Relaxed surfaces of Ti2WIn (Fm-3m)

Miller indices refer to the conventional cell with roughly a = 6.5 Å. A slab's termination, or an adsorbate's site, needn't be the most stable one. Unless it was free, the lattice is the bulk crystal's, which may come from another functional.

A (110) slab (4 In, 8 Ti and 4 W atoms), relaxed in RPBE:
16
Lattice="4.6461 0 0 0 6.5705 0 0 0 21.7091" pbc="T T F"
In 0 3.285 7.121
W 0 0 7.5
Ti 2.323 1.555 7.48
Ti 2.323 5.016 7.48
Ti 0 1.606 9.572
W 2.323 3.285 9.627
Ti 0 4.965 9.572
In 2.323 0 9.891
In 0 3.285 11.818
W 0 0 12.083
Ti 2.323 1.68 12.138
Ti 2.323 4.891 12.138
Ti 0 1.731 14.229
W 2.323 3.285 14.21
Ti 0 4.84 14.229
In 2.323 0 14.588

A (110) slab with H added as an adsorbate (1 H, 8 In, 16 Ti and 8 W atoms), relaxed in RPBE with the first 16 atoms held:
33
Lattice="4.6461 6.5705 0 -4.6461 6.5705 0 0 0 21.7091" pbc="T T F"
In 0 3.285 5.871
In 0 9.856 5.871
W 0 0 6.25
Ti -2.323 5.016 6.23
Ti 2.323 5.016 6.23
W 0 6.571 6.25
Ti -2.323 8.125 6.23
Ti 2.323 8.125 6.23
Ti 0 1.606 8.322
Ti 0 4.965 8.322
Ti 0 8.176 8.322
Ti 0 11.536 8.322
W -2.323 3.285 8.377
W 2.323 3.285 8.377
In -2.323 6.571 8.641
In 2.323 6.571 8.641
In 0.001 3.285 10.585
In 0.025 9.856 10.592
W 0.004 0.009 10.829
W 0.004 6.561 10.829
Ti -2.324 4.905 10.866
Ti 2.337 4.891 10.887
Ti 2.322 8.236 10.866
Ti -2.309 8.25 10.887
W 2.277 9.856 12.933
Ti 0.02 1.766 13.03
Ti 0.02 4.805 13.03
Ti -0.013 8.278 12.984
W -2.291 9.856 12.963
Ti -0.013 11.434 12.984
In -2.331 6.552 13.319
In 2.315 6.589 13.319
H -0.814 3.285 14.056

A (110) slab with H added as an adsorbate (1 H, 8 In, 16 Ti and 8 W atoms), relaxed in RPBE with the first 16 atoms held:
33
Lattice="4.6461 6.5705 0 -4.6461 6.5705 0 0 0 21.7091" pbc="T T F"
In 0 3.285 5.871
In 0 9.856 5.871
W 0 0 6.25
Ti -2.323 5.016 6.23
Ti 2.323 5.016 6.23
W 0 6.571 6.25
Ti -2.323 8.125 6.23
Ti 2.323 8.125 6.23
Ti 0 1.606 8.322
Ti 0 4.965 8.322
Ti 0 8.176 8.322
Ti 0 11.536 8.322
W -2.323 3.285 8.377
W 2.323 3.285 8.377
In -2.323 6.571 8.641
In 2.323 6.571 8.641
In 0 3.286 10.575
In 0 9.856 10.571
W 0 6.585 10.816
W 0 13.128 10.816
Ti -2.323 4.89 10.886
Ti 2.323 4.89 10.886
Ti -2.323 8.252 10.886
Ti 2.323 8.252 10.886
Ti 0 1.699 12.978
W -2.321 3.286 12.975
W 2.321 3.286 12.975
Ti 0 4.872 12.977
Ti 0 8.318 12.981
Ti 0 11.395 12.981
In -2.323 6.571 13.339
In 2.323 6.571 13.339
H 0 3.286 14.073

A (110) slab with Cl added as an adsorbate (1 Cl, 8 In, 16 Ti and 8 W atoms), relaxed in RPBE with the first 16 atoms held:
33
Lattice="4.6461 6.5705 0 -4.6461 6.5705 0 0 0 21.7091" pbc="T T F"
In 0 3.285 5.871
In 0 9.856 5.871
W 0 0 6.25
Ti -2.323 5.016 6.23
Ti 2.323 5.016 6.23
W 0 6.571 6.25
Ti -2.323 8.125 6.23
Ti 2.323 8.125 6.23
Ti 0 1.606 8.322
Ti 0 4.965 8.322
Ti 0 8.176 8.322
Ti 0 11.536 8.322
W -2.323 3.285 8.377
W 2.323 3.285 8.377
In -2.323 6.571 8.641
In 2.323 6.571 8.641
In 0.04 3.285 10.585
In -0.002 9.856 10.599
W 0.002 6.591 10.822
W 0.002 13.12 10.822
Ti -2.301 4.875 10.866
Ti 2.321 4.908 10.874
Ti -2.325 8.233 10.874
Ti 2.345 8.267 10.866
W -2.294 3.285 12.944
Ti -0.01 1.72 12.98
W 2.167 3.285 12.957
Ti -0.01 4.85 12.98
Ti 0.02 8.273 13.022
Ti 0.02 11.438 13.022
In -2.339 6.566 13.287
In 2.307 6.575 13.287
Cl -0.709 9.856 14.851

A (110) slab with Cl added as an adsorbate (1 Cl, 8 In, 16 Ti and 8 W atoms), relaxed in RPBE with the first 16 atoms held:
33
Lattice="4.6461 6.5705 0 -4.6461 6.5705 0 0 0 21.7091" pbc="T T F"
In 0 3.285 5.871
In 0 9.856 5.871
W 0 0 6.25
Ti -2.323 5.016 6.23
Ti 2.323 5.016 6.23
W 0 6.571 6.25
Ti -2.323 8.125 6.23
Ti 2.323 8.125 6.23
Ti 0 1.606 8.322
Ti 0 4.965 8.322
Ti 0 8.176 8.322
Ti 0 11.536 8.322
W -2.323 3.285 8.377
W 2.323 3.285 8.377
In -2.323 6.571 8.641
In 2.323 6.571 8.641
In 0 3.285 10.591
In 0 9.856 10.573
W 0 0.001 10.817
W 0 6.57 10.817
Ti -2.331 4.887 10.874
Ti 2.331 4.887 10.874
Ti -2.315 8.254 10.874
Ti 2.315 8.254 10.874
Ti 0 1.644 12.969
Ti 0 4.926 12.969
Ti 0 8.331 12.99
W -2.264 9.856 12.971
W 2.264 9.856 12.971
Ti 0 11.38 12.99
In -2.323 6.571 13.297
In 2.323 6.571 13.297
Cl 0 3.285 14.845
